Relaxed structures: C2/m CuAl(001) on Fm-3m Fe3Al(110)

2 cells of CuAl(001) on 2 of Fe3Al(110), with [010] along [1-10]; the film is strained by +0.2% and −3.5% in the plane and +1.7% along its normal. The learned potential PET-MAD placed the film on the substrate, for up to three pairs of terminations. DFT then relaxed up to 6 Å on each side of the interface, with the rest of the substrate held and the rest of the film rigid, and the same atoms of each slab alone.

The interface (42 Al, 30 Cu and 36 Fe atoms), relaxed in r2SCAN+rVV10:
108
Lattice="4.0691 0 0 0 11.5092 0 0 0 40.96" pbc="T T F"
Al 2.035 0 6.744
Fe 0 1.439 6.744
Fe 2.035 2.877 6.744
Fe 0 4.316 6.744
Al 2.035 5.755 6.744
Fe 0 7.193 6.744
Fe 2.035 8.632 6.744
Fe 0 10.07 6.744
Fe 0 0 8.778
Fe 2.035 1.439 8.778
Al 0 2.877 8.778
Fe 2.035 4.316 8.778
Fe 0 5.755 8.778
Fe 2.035 7.193 8.778
Al 0 8.632 8.778
Fe 2.035 10.07 8.778
Al 2.035 0 10.813
Fe 0 1.439 10.813
Fe 2.035 2.877 10.813
Fe 0 4.316 10.813
Al 2.035 5.755 10.813
Fe 0 7.193 10.813
Fe 2.035 8.632 10.813
Fe 0 10.07 10.813
Fe 0.002 0.003 12.849
Fe 0 5.757 12.849
Fe 2.036 1.453 12.853
Al 0.001 2.877 12.864
Fe 2.035 4.305 12.864
Fe 2.036 7.208 12.853
Al 0.002 8.633 12.863
Fe 2.037 10.06 12.864
Al 2.038 0.014 14.882
Fe 0.005 1.428 14.888
Fe 2.039 2.872 14.908
Fe 0.003 4.34 14.895
Al 2.036 5.769 14.882
Fe 0.001 7.183 14.888
Fe 2.036 8.627 14.908
Fe 0.002 10.095 14.896
Fe 0.018 0.028 16.914
Al 0.016 2.883 16.899
Fe 2.034 4.323 16.942
Fe 4.058 5.782 16.913
Al 4.061 8.638 16.899
Fe 2.043 10.078 16.942
Fe 2.062 1.413 16.963
Fe 2.015 7.167 16.962
Cu 1.952 2.82 18.927
Cu 2.13 8.573 18.927
Cu 0.021 4.287 18.994
Al 2.103 5.675 19.029
Cu 4.061 10.039 18.996
Al 1.979 11.43 19.031
Al 3.947 1.575 19.305
Al 0.134 7.328 19.303
Al 2.683 3.813 20.955
Al 1.403 9.565 20.955
Cu 1.381 1.549 21.235
Cu 0.705 5.611 21.203
Cu 2.708 7.303 21.239
Cu 3.383 11.365 21.203
Al 3.189 2.016 22.83
Al 0.9 7.771 22.832
Cu 1.012 3.671 22.878
Cu 3.078 9.427 22.877
Al 3.014 5.316 22.958
Al 1.077 11.073 22.956
Cu 3.063 0.053 24.258
Cu 1.027 1.606 24.316
Cu 1.028 5.808 24.258
Cu 3.061 7.36 24.316
Al 1.029 3.634 25.607
Al 3.064 9.389 25.607
Al 3.063 5.568 25.819
Al 1.029 11.322 25.819
Al 3.061 1.741 26.032
Al 1.027 7.496 26.032
Cu 3.063 3.771 27.32
Cu 1.028 9.526 27.32
Cu 1.028 5.324 27.38
Cu 3.062 11.079 27.38
Al 1.028 0.306 28.688
Cu 3.063 1.693 28.672
Al 1.028 3.081 28.658
Al 3.062 6.061 28.688
Cu 1.028 7.448 28.672
Al 3.063 8.836 28.658
Cu 3.062 3.806 29.971
Cu 1.026 5.355 29.983
Cu 1.028 9.56 29.971
Cu 3.061 11.11 29.983
Al 3.064 1.627 31.261
Al 1.029 7.381 31.261
Al 1.03 3.549 31.489
Al 3.065 9.304 31.489
Al 3.063 5.494 31.733
Al 1.029 11.249 31.733
Cu 1.025 1.779 33.054
Cu 3.06 3.285 33.084
Cu 3.059 7.533 33.054
Cu 1.025 9.04 33.084
Al 3.058 1.009 34.168
Al 1.024 6.763 34.168
Al 1.024 4.024 34.278
Cu 3.058 5.405 34.287
Al 3.059 9.778 34.278
Cu 1.023 11.159 34.287

The strained slab of C2/m CuAl(001) alone (30 Al and 30 Cu atoms), relaxed in r2SCAN+rVV10:
60
Lattice="4.0691 0 0 0 11.5092 0 0 0 28.8" pbc="T T F"
Cu 1.03 2.023 6.585
Cu 3.065 3.579 6.624
Cu 3.065 7.777 6.585
Cu 1.03 9.334 6.624
Al 3.065 1.601 7.812
Al 3.065 5.621 7.833
Al 1.03 7.355 7.812
Al 1.03 11.375 7.833
Al 1.03 3.817 8.149
Al 3.065 9.572 8.149
Cu 1.03 1.642 9.54
Cu 3.065 7.397 9.54
Cu 3.065 0.037 9.562
Cu 1.03 5.791 9.562
Al 3.065 2.302 10.844
Al 3.065 5.113 10.812
Al 1.03 8.056 10.844
Al 1.031 10.868 10.812
Cu 1.031 3.702 10.872
Cu 3.065 9.457 10.872
Cu 3.066 0.064 12.145
Cu 1.031 5.819 12.145
Cu 1.03 1.617 12.203
Cu 3.064 7.371 12.203
Al 1.032 3.645 13.494
Al 3.067 9.4 13.494
Al 3.066 5.579 13.707
Al 1.032 11.333 13.707
Al 3.064 1.752 13.92
Al 1.03 7.507 13.92
Cu 3.066 3.782 15.208
Cu 1.031 9.537 15.208
Cu 1.031 5.335 15.267
Cu 3.065 11.089 15.267
Al 1.032 3.092 16.545
Al 3.066 8.847 16.545
Al 1.031 0.317 16.575
Cu 3.066 1.704 16.56
Al 3.065 6.071 16.575
Cu 1.031 7.459 16.56
Cu 3.065 3.817 17.858
Cu 1.029 5.366 17.871
Cu 1.031 9.571 17.858
Cu 3.064 11.121 17.871
Al 3.067 1.638 19.148
Al 1.032 7.392 19.148
Al 1.033 3.56 19.376
Al 3.068 9.315 19.376
Al 3.067 5.505 19.62
Al 1.032 11.26 19.62
Cu 1.028 1.79 20.941
Cu 3.062 7.544 20.941
Cu 3.063 3.296 20.971
Cu 1.028 9.051 20.971
Al 3.061 1.02 22.055
Al 1.027 6.774 22.055
Al 1.028 4.035 22.165
Cu 3.061 5.416 22.175
Al 3.062 9.789 22.165
Cu 1.026 11.17 22.175

The interface (42 Al, 30 Cu and 36 Fe atoms), relaxed in r2SCAN+rVV10:
108
Lattice="4.0691 0 0 0 11.5092 0 0 0 40.96" pbc="T T F"
Al 2.035 0 6.573
Fe 0 1.439 6.573
Fe 2.035 2.877 6.573
Fe 0 4.316 6.573
Al 2.035 5.755 6.573
Fe 0 7.193 6.573
Fe 2.035 8.632 6.573
Fe 0 10.07 6.573
Fe 0 0 8.607
Fe 2.035 1.439 8.607
Al 0 2.877 8.607
Fe 2.035 4.316 8.607
Fe 0 5.755 8.607
Fe 2.035 7.193 8.607
Al 0 8.632 8.607
Fe 2.035 10.07 8.607
Al 2.035 0 10.642
Fe 0 1.439 10.642
Fe 2.035 2.877 10.642
Fe 0 4.316 10.642
Al 2.035 5.755 10.642
Fe 0 7.193 10.642
Fe 2.035 8.632 10.642
Fe 0 10.07 10.642
Al 4.067 8.608 12.647
Fe 4.068 0.027 12.659
Fe 2.033 1.481 12.689
Al 4.068 2.911 12.707
Fe 2.033 4.331 12.733
Fe 4.068 5.739 12.703
Fe 2.033 7.154 12.694
Fe 2.033 10.069 12.664
Fe 4.065 10.082 14.626
Al 2.03 0.019 14.687
Fe 4.065 1.43 14.694
Fe 4.065 7.202 14.693
Fe 2.03 8.62 14.657
Fe 2.03 2.886 14.803
Fe 4.065 4.331 14.786
Al 2.03 5.77 14.829
Fe 4.063 11.428 16.648
Fe 4.063 5.881 16.747
Al 4.064 8.725 16.683
Fe 2.029 10.007 16.656
Fe 2.027 1.306 16.818
Al 4.062 2.775 16.763
Fe 2.029 7.383 16.803
Fe 2.027 4.323 16.936
Cu 4.058 1.054 18.815
Cu 2.022 6.106 18.797
Al 2.023 11.218 18.763
Al 2.023 2.549 18.885
Al 4.057 4.618 18.868
Al 4.056 7.392 18.97
Cu 2.021 8.762 19.055
Cu 4.056 10.13 19.816
Cu 2.022 4.39 20.43
Cu 4.057 2.796 20.463
Al 2.022 6.565 21.294
Al 4.057 0.514 21.376
Al 4.057 8.421 21.536
Al 2.022 10.183 21.481
Al 2.022 2.507 21.766
Al 4.057 4.601 21.985
Cu 2.022 0.598 23.066
Cu 2.022 8.183 23.091
Cu 4.057 2.269 23.186
Cu 4.057 6.634 23.156
Al 4.057 0.069 24.477
Al 2.022 3.048 24.507
Cu 4.057 4.435 24.492
Al 2.023 5.823 24.477
Al 4.057 8.803 24.507
Cu 2.023 10.19 24.492
Cu 2.022 0.804 25.785
Cu 4.056 2.357 25.843
Cu 4.057 6.559 25.785
Cu 2.021 8.111 25.843
Al 4.058 4.385 27.134
Al 2.023 10.14 27.134
Al 4.058 0.564 27.347
Al 2.023 6.319 27.347
Al 2.021 2.493 27.56
Al 4.056 8.247 27.56
Cu 2.023 4.523 28.848
Cu 4.057 10.277 28.848
Cu 2.022 0.321 28.907
Cu 4.057 6.075 28.907
Al 4.057 1.047 30.21
Cu 2.02 2.438 30.178
Al 4.057 3.82 30.18
Al 2.022 6.801 30.21
Cu 4.055 8.193 30.178
Al 2.022 9.575 30.18
Cu 2.02 0.338 31.463
Cu 2.021 4.521 31.482
Cu 4.055 6.092 31.463
Cu 4.056 10.276 31.482
Al 2.02 2.336 32.848
Al 4.054 8.091 32.848
Al 4.055 0.525 33.187
Al 4.057 4.482 33.166
Al 2.02 6.279 33.187
Al 2.023 10.236 33.166
Cu 4.055 2.539 34.401
Cu 2.023 4.125 34.428
Cu 2.021 8.294 34.401
Cu 4.057 9.88 34.428

The strained slab of C2/m CuAl(001) alone (30 Al and 30 Cu atoms), relaxed in r2SCAN+rVV10:
60
Lattice="4.0691 0 0 0 11.5092 0 0 0 28.8" pbc="T T F"
Cu 4.061 0.716 6.612
Al 2.027 2.084 6.608
Cu 2.027 6.47 6.612
Al 4.061 7.839 6.608
Al 4.061 5.124 6.727
Al 2.027 10.878 6.727
Cu 4.062 2.827 7.764
Cu 2.027 4.346 7.821
Cu 2.027 8.582 7.764
Cu 4.061 10.1 7.821
Al 4.062 0.625 9.148
Al 2.027 6.379 9.148
Al 2.027 2.563 9.384
Al 4.062 8.317 9.384
Al 4.062 4.489 9.606
Al 2.027 10.244 9.607
Cu 2.028 0.755 10.897
Cu 4.062 2.32 10.928
Cu 4.062 6.509 10.897
Cu 2.027 8.075 10.928
Al 4.063 0.06 12.224
Cu 4.062 4.427 12.239
Al 2.028 5.815 12.224
Cu 2.028 10.181 12.239
Al 2.027 3.039 12.254
Al 4.062 8.794 12.254
Cu 2.028 0.796 13.532
Cu 4.062 6.551 13.532
Cu 4.061 2.349 13.59
Cu 2.027 8.103 13.59
Al 4.063 4.377 14.881
Al 2.029 10.132 14.881
Al 4.063 0.556 15.093
Al 2.028 6.311 15.093
Al 2.026 2.484 15.306
Al 4.061 8.239 15.306
Cu 2.028 4.514 16.594
Cu 4.063 10.269 16.594
Cu 2.027 0.312 16.654
Cu 4.062 6.067 16.654
Cu 2.026 2.43 17.925
Al 4.062 3.812 17.927
Cu 4.06 8.184 17.925
Al 2.028 9.566 17.927
Al 4.062 1.038 17.957
Al 2.028 6.793 17.957
Cu 2.026 0.329 19.21
Cu 2.027 4.513 19.229
Cu 4.06 6.084 19.21
Cu 4.061 10.268 19.229
Al 2.025 2.327 20.595
Al 4.06 8.082 20.595
Al 4.06 0.516 20.934
Al 4.063 4.473 20.913
Al 2.026 6.271 20.934
Al 2.028 10.228 20.913
Cu 4.061 2.531 22.148
Cu 2.026 8.285 22.148
Cu 2.028 4.117 22.175
Cu 4.063 9.871 22.175

The interface (42 Al, 30 Cu and 36 Fe atoms), relaxed in r2SCAN+rVV10:
108
Lattice="4.0691 0 0 0 11.5092 0 0 0 40.96" pbc="T T F"
Al 2.035 0 6.661
Fe 0 1.439 6.661
Fe 2.035 2.877 6.661
Fe 0 4.316 6.661
Al 2.035 5.755 6.661
Fe 0 7.193 6.661
Fe 2.035 8.632 6.661
Fe 0 10.07 6.661
Fe 0 0 8.696
Fe 2.035 1.439 8.696
Al 0 2.877 8.696
Fe 2.035 4.316 8.696
Fe 0 5.755 8.696
Fe 2.035 7.193 8.696
Al 0 8.632 8.696
Fe 2.035 10.07 8.696
Al 2.035 0 10.73
Fe 0 1.439 10.73
Fe 2.035 2.877 10.73
Fe 0 4.316 10.73
Al 2.035 5.755 10.73
Fe 0 7.193 10.73
Fe 2.035 8.632 10.73
Fe 0 10.07 10.73
Fe 0 0.028 12.723
Al 0 8.57 12.721
Fe 2.034 10.055 12.743
Fe 2.034 1.468 12.799
Al 0 2.909 12.798
Fe 2.034 4.315 12.825
Fe 4.069 5.72 12.807
Fe 2.034 7.155 12.81
Fe 4.068 10.065 14.611
Fe 4.068 1.433 14.792
Fe 4.068 7.184 14.817
Fe 2.034 8.652 14.78
Al 2.034 11.434 14.801
Fe 2.033 2.862 14.915
Fe 4.068 4.281 14.935
Al 2.034 5.728 14.922
Fe 4.068 11.367 16.586
Al 4.068 8.814 16.665
Fe 4.067 5.815 16.842
Fe 2.033 1.178 16.865
Fe 2.033 7.421 16.852
Al 4.067 2.774 16.98
Fe 2.033 4.305 17.052
Fe 2.033 10.159 17.226
Cu 4.067 0.943 18.686
Cu 2.033 6.081 18.745
Cu 4.067 7.573 18.676
Cu 2.033 2.449 18.805
Cu 4.067 10.012 19.208
Al 2.033 8.571 19.606
Al 2.033 11.462 19.611
Al 4.067 5.552 19.974
Al 4.067 2.885 20.178
Cu 2.033 4.262 20.28
Cu 4.067 0.464 21.159
Cu 4.067 7.995 21.17
Cu 2.033 6.425 21.287
Cu 2.033 2.102 21.364
Al 4.067 9.924 22.608
Al 2.033 0.236 22.712
Al 2.033 4.131 22.718
Al 4.067 6.143 22.777
Al 4.067 2.236 23.035
Al 2.033 8.125 22.957
Cu 4.068 4.329 24.329
Cu 2.033 10.084 24.329
Cu 4.067 0.127 24.389
Cu 2.033 5.882 24.389
Al 2.033 0.864 25.696
Cu 4.068 2.251 25.681
Al 2.033 3.639 25.666
Al 4.067 6.618 25.696
Cu 2.033 8.006 25.681
Al 4.068 9.394 25.666
Cu 4.066 0.173 27.032
Cu 4.068 4.375 26.974
Cu 2.032 5.927 27.032
Cu 2.033 10.13 26.974
Al 4.069 2.201 28.323
Al 2.034 7.956 28.323
Al 2.034 4.135 28.536
Al 4.068 9.889 28.536
Al 2.032 0.309 28.749
Al 4.066 6.063 28.749
Cu 2.033 2.335 30.032
Cu 4.067 8.089 30.032
Cu 4.066 3.891 30.053
Cu 2.031 9.646 30.053
Cu 2.03 0.239 31.331
Cu 4.065 5.994 31.331
Al 4.067 1.637 31.367
Al 2.032 4.602 31.392
Al 2.033 7.392 31.367
Al 4.067 10.357 31.392
Cu 2.033 2.352 32.681
Cu 4.067 3.89 32.71
Cu 4.068 8.106 32.681
Cu 2.032 9.645 32.71
Al 2.031 0.249 33.949
Al 4.066 6.003 33.949
Al 4.068 2.029 34.321
Al 2.031 4.203 34.321
Al 2.033 7.783 34.321
Al 4.065 9.957 34.321

The strained slab of C2/m CuAl(001) alone (30 Al and 30 Cu atoms), relaxed in r2SCAN+rVV10:
60
Lattice="4.0691 0 0 0 11.5092 0 0 0 28.8" pbc="T T F"
Cu 4.067 0.678 6.576
Cu 2.033 2.034 6.6
Cu 2.033 6.433 6.576
Cu 4.067 7.789 6.6
Al 4.067 2.839 7.715
Al 4.067 5.601 7.694
Al 2.033 8.594 7.715
Al 2.032 11.356 7.694
Cu 2.033 4.226 7.894
Cu 4.067 9.981 7.894
Cu 4.067 0.563 9.16
Cu 2.033 2.139 9.187
Cu 2.033 6.318 9.16
Cu 4.067 7.893 9.187
Al 2.033 4.139 10.486
Al 4.067 9.894 10.486
Al 2.033 0.278 10.611
Al 4.067 6.033 10.611
Al 4.067 2.296 10.85
Al 2.033 8.051 10.85
Cu 4.067 0.092 12.229
Cu 4.068 4.294 12.169
Cu 2.033 5.846 12.229
Cu 2.033 10.048 12.169
Al 2.033 0.828 13.537
Cu 4.068 2.216 13.521
Al 2.034 3.604 13.506
Al 4.067 6.583 13.537
Cu 2.033 7.97 13.521
Al 4.068 9.358 13.506
Cu 4.068 4.339 14.814
Cu 2.033 10.094 14.814
Cu 4.066 0.137 14.872
Cu 2.032 5.892 14.872
Al 4.069 2.166 16.163
Al 2.034 7.92 16.163
Al 2.034 4.099 16.376
Al 4.068 9.854 16.376
Al 2.032 0.273 16.589
Al 4.066 6.028 16.589
Cu 2.033 2.299 17.872
Cu 4.066 3.856 17.893
Cu 4.067 8.054 17.872
Cu 2.032 9.61 17.893
Cu 2.03 0.204 19.171
Al 4.067 1.602 19.208
Al 2.032 4.566 19.232
Cu 4.065 5.958 19.171
Al 2.033 7.356 19.208
Al 4.067 10.321 19.232
Cu 2.033 2.316 20.521
Cu 4.068 8.071 20.521
Cu 4.067 3.854 20.55
Cu 2.032 9.609 20.55
Al 2.031 0.213 21.789
Al 4.066 5.968 21.789
Al 4.068 1.993 22.162
Al 2.031 4.167 22.161
Al 2.034 7.748 22.162
Al 4.065 9.922 22.161
